Relaxed surfaces of FeCoNi6 (Fm-3m)

Miller indices refer to the conventional cell with roughly a = 7.0 Å. A slab's termination, or an adsorbate's site, needn't be the most stable one. Unless it was free, the lattice is the bulk crystal's, which may come from another functional.

A (110) slab (5 Co, 5 Fe and 30 Ni atoms, net moment 47.9 μB), relaxed in r2SCAN with the first 16 atoms held:
40
Lattice="4.9556 0 0 0 7.0083 0 0 0 25.2901" pbc="T T F"
Ni 0 0 10.787
Co 2.478 0 10.787
Ni 0 3.504 10.787
Fe 2.478 3.504 10.787
Ni 1.239 1.752 12.026
Ni 3.717 1.752 12.026
Ni 1.239 5.256 12.026
Ni 3.717 5.256 12.026
Fe 0 0 13.264
Ni 2.478 0 13.264
Co 0 3.504 13.264
Ni 2.478 3.504 13.264
Ni 1.239 1.752 14.503
Ni 3.717 1.752 14.503
Ni 1.239 5.256 14.503
Ni 3.717 5.256 14.503
Ni 1.233 1.775 7.184
Ni 3.722 1.775 7.184
Ni 1.233 5.233 7.184
Ni 3.722 5.233 7.184
Fe 0 0 8.237
Ni 2.478 0 8.305
Co 0 3.504 8.265
Ni 2.478 3.504 8.332
Ni 1.238 1.75 9.567
Ni 3.718 1.75 9.567
Ni 1.238 5.258 9.567
Ni 3.718 5.258 9.567
Co 2.478 0 15.738
Ni 0 3.504 15.697
Fe 2.478 3.504 15.744
Ni 0 0 15.766
Ni 1.235 1.746 17.029
Ni 3.72 1.746 17.029
Ni 1.235 5.263 17.029
Ni 3.72 5.263 17.029
Ni 2.478 0 18.107
Co 0 3.504 18.07
Ni 2.478 3.504 18.111
Fe 0 0 18.156
